Relaxed structures: Pmc21 AlInN2(100) [wurtzite (11-20)] on Fm-3m SrF2(110)

3 cells of AlInN2(100) on 4 of SrF2(110), with [010] along [001]; the film is strained by +1.4% and +0.2% in the plane and −0.3% along its normal. The learned potential PET-MAD placed the film on the substrate, for up to three pairs of terminations. DFT then relaxed up to 6 Å on each side of the interface, with the rest of the substrate held and the rest of the film rigid, and the same atoms of each slab alone.

The strained slab of Pmc21 AlInN2(100) [wurtzite (11-20)] alone (36 Al, 36 In and 72 N atoms), relaxed in r2SCAN+rVV10:
144
Lattice="0 5.7739 0 -16.3309 0 0 0 0 32" pbc="T T F"
N -14.882 0.749 7.018
N -9.438 0.749 7.018
N -3.995 0.749 7.018
N -12.16 4.974 7.018
N -6.716 4.974 7.018
N -1.273 4.974 7.018
Al -13.125 0.681 7.32
Al -7.681 0.681 7.32
Al -2.238 0.681 7.32
Al -15.847 5.042 7.32
Al -10.403 5.042 7.32
Al -4.959 5.042 7.32
In -15.748 1.884 8.589
In -10.304 1.884 8.589
In -4.861 1.884 8.589
In -13.026 3.838 8.589
In -7.583 3.838 8.589
In -2.139 3.838 8.589
N -12.493 1.768 8.71
N -7.05 1.768 8.71
N -1.606 1.768 8.71
N -15.216 3.955 8.71
N -9.772 3.955 8.71
N -4.328 3.954 8.71
N -14.957 0.768 10.295
N -9.514 0.768 10.295
N -4.07 0.768 10.295
Al -13.056 0.885 10.339
Al -7.613 0.885 10.339
Al -2.169 0.885 10.339
Al -15.778 4.838 10.339
Al -10.335 4.838 10.339
Al -4.891 4.838 10.339
N -12.235 4.954 10.295
N -6.792 4.954 10.295
N -1.348 4.954 10.295
N -12.524 1.765 11.948
N -7.081 1.765 11.948
N -1.637 1.765 11.948
In -15.773 1.851 11.948
In -10.329 1.851 11.948
In -4.885 1.851 11.948
In -13.051 3.871 11.948
In -7.607 3.871 11.948
In -2.164 3.871 11.948
N -15.246 3.957 11.947
N -9.802 3.957 11.947
N -4.358 3.957 11.947
N -14.962 0.747 13.586
N -9.518 0.747 13.586
N -4.074 0.747 13.586
Al -13.064 0.897 13.586
Al -7.62 0.897 13.586
Al -2.176 0.897 13.586
Al -15.784 4.824 13.586
Al -10.341 4.824 13.586
Al -4.897 4.824 13.586
N -12.238 4.975 13.586
N -6.795 4.975 13.586
N -1.351 4.975 13.586
N -12.524 1.765 15.225
N -7.081 1.765 15.225
N -1.637 1.765 15.225
In -15.773 1.851 15.225
In -10.329 1.851 15.225
In -4.885 1.851 15.225
In -13.051 3.871 15.225
In -7.607 3.871 15.225
In -2.164 3.871 15.225
N -15.246 3.957 15.224
N -9.802 3.957 15.224
N -4.358 3.957 15.224
N -14.962 0.747 16.863
N -9.518 0.747 16.863
N -4.074 0.747 16.863
Al -13.064 0.897 16.863
Al -7.62 0.897 16.863
Al -2.176 0.897 16.863
Al -15.784 4.824 16.863
Al -10.341 4.824 16.863
Al -4.897 4.824 16.863
N -12.238 4.975 16.864
N -6.795 4.975 16.864
N -1.351 4.975 16.864
N -12.524 1.765 18.502
N -7.081 1.765 18.502
N -1.637 1.765 18.502
In -15.773 1.851 18.502
In -10.329 1.851 18.502
In -4.885 1.851 18.502
In -13.051 3.871 18.502
In -7.607 3.871 18.502
In -2.164 3.871 18.502
N -15.246 3.957 18.501
N -9.802 3.957 18.501
N -4.358 3.957 18.501
N -14.962 0.747 20.14
N -9.518 0.747 20.14
N -4.074 0.747 20.14
Al -13.064 0.897 20.14
Al -7.62 0.897 20.14
Al -2.176 0.897 20.14
Al -15.784 4.824 20.14
Al -10.341 4.824 20.14
Al -4.897 4.824 20.14
N -12.238 4.975 20.141
N -6.795 4.975 20.141
N -1.351 4.975 20.141
N -12.529 1.766 21.764
N -7.086 1.766 21.764
N -1.642 1.766 21.764
In -15.776 1.851 21.769
In -10.332 1.851 21.769
In -4.888 1.851 21.769
In -13.054 3.869 21.767
In -7.61 3.869 21.767
In -2.167 3.869 21.767
N -15.251 3.955 21.764
N -9.808 3.955 21.764
N -4.364 3.955 21.764
N -14.941 0.744 23.444
N -9.497 0.744 23.444
N -4.053 0.744 23.444
Al -13.043 0.901 23.427
Al -7.599 0.901 23.427
Al -2.155 0.901 23.427
Al -15.764 4.818 23.426
Al -10.321 4.818 23.426
Al -4.877 4.818 23.426
N -12.219 4.975 23.443
N -6.775 4.975 23.443
N -1.332 4.975 23.443
In -15.861 1.955 24.93
In -10.417 1.955 24.93
In -4.973 1.955 24.93
In -13.14 3.76 24.926
In -7.696 3.76 24.926
In -2.252 3.76 24.926
N -12.47 1.792 24.97
N -7.027 1.792 24.97
N -1.583 1.792 24.97
N -15.192 3.924 24.966
N -9.749 3.924 24.966
N -4.305 3.924 24.966

The interface (36 Al, 72 F, 36 In, 72 N and 36 Sr atoms), relaxed in r2SCAN+rVV10:
252
Lattice="0 5.7739 0 -16.3309 0 0 0 0 50.4" pbc="T T F"
F -14.289 4.419 6.948
F -10.206 4.419 6.948
F -6.123 4.419 6.948
F -2.04 4.419 6.948
F -14.289 1.354 6.956
F -10.206 1.354 6.956
F -6.123 1.354 6.956
F -2.04 1.354 6.956
Sr -12.248 0 7.084
Sr -8.166 0 7.084
Sr -4.083 0 7.084
Sr 0 0 7.084
Sr -14.291 2.887 8.908
Sr -10.208 2.887 8.908
Sr -6.125 2.887 8.908
Sr -2.042 2.887 8.908
F -12.247 1.447 8.996
F -8.165 1.447 8.996
F -4.082 1.447 8.996
F 0.001 1.447 8.996
F -12.248 4.326 8.994
F -8.165 4.326 8.994
F -4.082 4.326 8.994
F 0.001 4.326 8.994
Sr -12.249 0 11.032
Sr -8.166 0 11.032
Sr -4.083 0 11.032
Sr -0.001 0 11.032
F -14.289 1.446 10.998
F -10.207 1.446 10.998
F -6.124 1.446 10.998
F -2.041 1.446 10.998
F -14.289 4.326 10.997
F -10.206 4.326 10.997
F -6.123 4.326 10.997
F -2.041 4.326 10.997
F -12.248 1.444 13.053
F -8.165 1.444 13.053
F -4.083 1.444 13.053
F 0 1.444 13.053
Sr -14.29 2.887 13.053
Sr -10.207 2.887 13.053
Sr -6.124 2.887 13.053
Sr -2.041 2.887 13.053
F -12.248 4.33 13.053
F -8.165 4.33 13.053
F -4.083 4.33 13.053
F 0 4.33 13.053
Sr -12.248 0 15.095
Sr -8.165 0 15.095
Sr -4.083 0 15.095
Sr 0 0 15.095
F -14.29 1.444 15.095
F -10.207 1.444 15.095
F -6.124 1.444 15.095
F -2.041 1.444 15.095
F -14.29 4.33 15.095
F -10.207 4.33 15.095
F -6.124 4.33 15.095
F -2.041 4.33 15.095
F -12.248 1.444 17.136
F -8.165 1.444 17.136
F -4.083 1.444 17.136
F 0 1.444 17.136
Sr -14.29 2.887 17.136
Sr -10.207 2.887 17.136
Sr -6.124 2.887 17.136
Sr -2.041 2.887 17.136
F -12.248 4.33 17.136
F -8.165 4.33 17.136
F -4.083 4.33 17.136
F 0 4.33 17.136
F -10.221 1.405 19.144
F -6.065 1.424 19.147
Sr -12.253 0.002 19.206
Sr 0 0.039 19.155
F -14.298 1.479 19.21
F -2.075 1.484 19.218
F -14.237 4.344 19.153
F -10.242 4.285 19.219
F -6.133 4.294 19.204
F -2.048 4.363 19.151
Sr -8.169 5.734 19.156
Sr -4.085 5.768 19.201
F -8.036 1.387 21.028
F -16.191 4.423 21.059
F -12.323 1.489 21.218
F -0.009 1.597 21.198
Sr -10.189 2.744 21.199
Sr -6.14 2.807 21.219
Sr -14.307 2.965 21.234
Sr -2.03 3.019 21.203
F -8.17 4.187 21.199
F -4.161 4.285 21.209
F -4.146 1.399 21.38
F -12.312 4.372 21.383
F -10.063 0.77 22.513
F -1.915 4.964 22.541
Sr -12.075 0.053 23.326
Sr -0.061 0.457 23.259
F -14.058 1.396 23.322
F -5.891 4.338 23.324
Sr -8.229 5.272 23.283
Sr -3.929 5.711 23.321
F -2.203 1.723 23.477
F -10.371 4.017 23.482
F -7.375 1.687 23.6
F -15.542 4.04 23.602
N -10.531 1.586 25.425
N -4.948 1.7 25.434
N -13.118 4.023 25.435
N -2.368 4.137 25.431
N -16.026 1.769 25.537
In -8.455 1.954 25.461
In -13.965 2.101 25.483
In -5.79 3.624 25.483
In -0.292 3.777 25.459
N -7.853 3.957 25.541
In -2.897 2.125 25.566
In -11.069 3.598 25.564
N -12.998 0.809 26.95
Al -11.087 0.834 27.035
N -7.518 0.764 26.987
N -2.093 0.81 27.048
Al -5.608 0.865 26.993
Al -13.774 4.861 26.994
N -10.258 4.914 27.044
N -4.833 4.917 26.953
Al -2.923 4.891 27.039
N -15.684 4.962 26.988
Al -0.193 0.891 27.083
Al -8.358 4.834 27.083
N -10.555 1.74 28.682
N -5.12 1.748 28.679
N -15.989 1.767 28.718
In -13.798 1.856 28.672
In -8.348 1.851 28.668
In -2.931 1.878 28.71
In -11.095 3.848 28.709
In -5.633 3.869 28.673
In -0.182 3.874 28.668
N -13.284 3.977 28.679
N -7.824 3.958 28.718
N -2.389 3.984 28.684
N -12.987 0.748 30.32
N -7.543 0.748 30.32
N -2.1 0.748 30.32
Al -11.089 0.899 30.32
Al -5.646 0.899 30.32
Al -0.202 0.899 30.32
Al -13.81 4.826 30.32
Al -8.366 4.826 30.32
Al -2.922 4.826 30.32
N -15.707 4.976 30.32
N -10.264 4.976 30.32
N -4.82 4.976 30.32
N -15.994 1.767 31.958
N -10.55 1.767 31.958
N -5.106 1.767 31.958
In -13.798 1.853 31.959
In -8.354 1.853 31.959
In -2.911 1.853 31.959
In -11.076 3.872 31.958
In -5.633 3.872 31.958
In -0.189 3.872 31.958
N -13.271 3.958 31.958
N -7.827 3.958 31.958
N -2.384 3.958 31.958
N -12.987 0.748 33.597
N -7.543 0.748 33.597
N -2.1 0.748 33.597
Al -11.089 0.899 33.597
Al -5.646 0.899 33.597
Al -0.202 0.899 33.597
Al -13.81 4.826 33.596
Al -8.366 4.826 33.596
Al -2.922 4.826 33.596
N -15.707 4.976 33.597
N -10.264 4.976 33.597
N -4.82 4.976 33.597
N -15.994 1.767 35.235
N -10.55 1.767 35.235
N -5.106 1.767 35.235
In -13.798 1.853 35.236
In -8.354 1.853 35.236
In -2.911 1.853 35.236
In -11.076 3.872 35.235
In -5.633 3.872 35.235
In -0.189 3.872 35.235
N -13.271 3.958 35.235
N -7.827 3.958 35.235
N -2.384 3.958 35.235
N -12.987 0.748 36.874
N -7.543 0.748 36.874
N -2.1 0.748 36.874
Al -11.089 0.899 36.874
Al -5.646 0.899 36.874
Al -0.202 0.899 36.874
Al -13.81 4.826 36.873
Al -8.366 4.826 36.873
Al -2.922 4.826 36.873
N -15.707 4.976 36.874
N -10.264 4.976 36.874
N -4.82 4.976 36.874
N -15.994 1.767 38.512
N -10.55 1.767 38.512
N -5.106 1.767 38.512
In -13.798 1.853 38.513
In -8.354 1.853 38.513
In -2.911 1.853 38.513
In -11.076 3.872 38.512
In -5.633 3.872 38.512
In -0.189 3.872 38.512
N -13.271 3.958 38.512
N -7.827 3.958 38.512
N -2.384 3.958 38.512
Al -11.081 0.887 40.117
Al -5.638 0.887 40.117
Al -0.194 0.887 40.117
Al -13.803 4.837 40.117
Al -8.359 4.837 40.117
Al -2.915 4.837 40.117
N -12.985 0.772 40.163
N -7.541 0.772 40.163
N -2.097 0.772 40.163
N -15.706 4.952 40.164
N -10.262 4.952 40.164
N -4.819 4.952 40.164
N -15.956 1.776 41.746
N -10.513 1.776 41.746
N -5.069 1.776 41.746
N -13.235 3.948 41.747
N -7.791 3.948 41.747
N -2.347 3.948 41.747
In -13.767 1.885 41.868
In -8.323 1.885 41.868
In -2.88 1.885 41.868
In -11.046 3.838 41.87
In -5.602 3.838 41.87
In -0.159 3.838 41.87
Al -11.14 0.682 43.124
Al -5.697 0.682 43.124
Al -0.253 0.682 43.124
Al -13.862 5.042 43.126
Al -8.418 5.042 43.126
Al -2.975 5.042 43.126
N -12.895 0.746 43.429
N -7.452 0.746 43.429
N -2.008 0.746 43.429
N -15.617 4.979 43.429
N -10.173 4.979 43.429
N -4.73 4.979 43.429

The strained slab of Pmc21 AlInN2(100) [wurtzite (11-20)] alone (36 Al, 36 In and 72 N atoms), relaxed in r2SCAN+rVV10:
144
Lattice="0 5.7739 0 -16.3309 0 0 0 0 32" pbc="T T F"
N -15.949 1.806 7.034
N -10.506 1.806 7.034
N -5.062 1.806 7.034
N -13.227 3.913 7.034
N -7.784 3.913 7.034
N -2.34 3.913 7.034
In -13.886 1.937 7.051
In -8.443 1.937 7.051
In -2.999 1.937 7.051
In -11.164 3.781 7.052
In -5.721 3.781 7.052
In -0.277 3.781 7.052
N -12.967 0.737 8.552
N -7.523 0.737 8.552
N -2.08 0.737 8.552
Al -11.072 0.907 8.572
Al -5.629 0.907 8.572
Al -0.185 0.907 8.572
Al -13.794 4.813 8.572
Al -8.35 4.813 8.572
Al -2.907 4.813 8.572
N -15.688 4.983 8.552
N -10.245 4.983 8.552
N -4.801 4.983 8.552
N -16.006 1.766 10.243
In -13.809 1.847 10.22
N -10.562 1.766 10.243
In -8.365 1.847 10.22
N -5.118 1.766 10.243
In -2.922 1.847 10.22
In -11.087 3.874 10.22
In -5.643 3.874 10.22
In -0.199 3.874 10.22
N -13.283 3.955 10.243
N -7.84 3.955 10.243
N -2.396 3.955 10.243
N -12.994 0.747 11.86
N -7.551 0.747 11.86
N -2.107 0.747 11.86
Al -11.096 0.897 11.86
Al -5.653 0.897 11.86
Al -0.209 0.897 11.86
Al -13.817 4.824 11.86
Al -8.373 4.824 11.86
Al -2.929 4.824 11.86
N -15.715 4.974 11.86
N -10.271 4.974 11.86
N -4.827 4.974 11.86
N -16.001 1.765 13.499
N -10.557 1.765 13.499
N -5.113 1.765 13.499
In -13.805 1.851 13.499
In -8.362 1.851 13.499
In -2.918 1.851 13.499
In -11.084 3.87 13.498
In -5.64 3.87 13.498
In -0.196 3.87 13.498
N -13.278 3.957 13.498
N -7.835 3.957 13.498
N -2.391 3.957 13.498
N -12.994 0.747 15.137
N -7.551 0.747 15.137
N -2.107 0.747 15.137
Al -11.096 0.897 15.137
Al -5.653 0.897 15.137
Al -0.209 0.897 15.137
Al -13.817 4.824 15.137
Al -8.373 4.824 15.137
Al -2.929 4.824 15.137
N -15.715 4.974 15.137
N -10.271 4.974 15.137
N -4.827 4.974 15.137
N -16.001 1.765 16.776
N -10.557 1.765 16.776
N -5.113 1.765 16.776
In -13.805 1.851 16.776
In -8.362 1.851 16.776
In -2.918 1.851 16.776
In -11.084 3.87 16.775
In -5.64 3.87 16.775
In -0.196 3.87 16.775
N -13.278 3.957 16.775
N -7.835 3.957 16.775
N -2.391 3.957 16.775
N -12.994 0.747 18.414
N -7.551 0.747 18.414
N -2.107 0.747 18.414
Al -11.096 0.897 18.414
Al -5.653 0.897 18.414
Al -0.209 0.897 18.414
Al -13.817 4.824 18.414
Al -8.373 4.824 18.414
Al -2.929 4.824 18.414
N -15.715 4.974 18.414
N -10.271 4.974 18.414
N -4.827 4.974 18.414
N -16.001 1.765 20.053
N -10.557 1.765 20.053
N -5.113 1.765 20.053
In -13.805 1.851 20.053
In -8.362 1.851 20.053
In -2.918 1.851 20.053
In -11.084 3.87 20.052
In -5.64 3.87 20.052
In -0.196 3.87 20.052
N -13.278 3.957 20.052
N -7.835 3.957 20.052
N -2.391 3.957 20.052
N -12.992 0.77 21.704
N -7.548 0.77 21.704
N -2.104 0.77 21.704
Al -11.088 0.885 21.657
Al -5.645 0.885 21.657
Al -0.201 0.885 21.657
Al -13.81 4.835 21.657
Al -8.366 4.835 21.657
Al -2.922 4.835 21.657
N -15.713 4.95 21.704
N -10.269 4.95 21.704
N -4.826 4.95 21.704
N -15.963 1.774 23.286
N -10.52 1.774 23.286
N -5.076 1.774 23.286
N -13.242 3.946 23.287
N -7.798 3.946 23.287
N -2.354 3.946 23.287
In -13.774 1.883 23.409
In -8.33 1.883 23.409
In -2.887 1.883 23.409
In -11.053 3.836 23.41
In -5.609 3.836 23.41
In -0.166 3.836 23.41
Al -11.147 0.681 24.665
Al -5.704 0.681 24.665
Al -0.26 0.681 24.665
Al -13.869 5.04 24.667
Al -8.425 5.04 24.667
Al -2.982 5.04 24.667
N -12.902 0.744 24.97
N -7.459 0.744 24.97
N -2.015 0.744 24.97
N -15.624 4.977 24.969
N -10.181 4.977 24.969
N -4.737 4.977 24.969
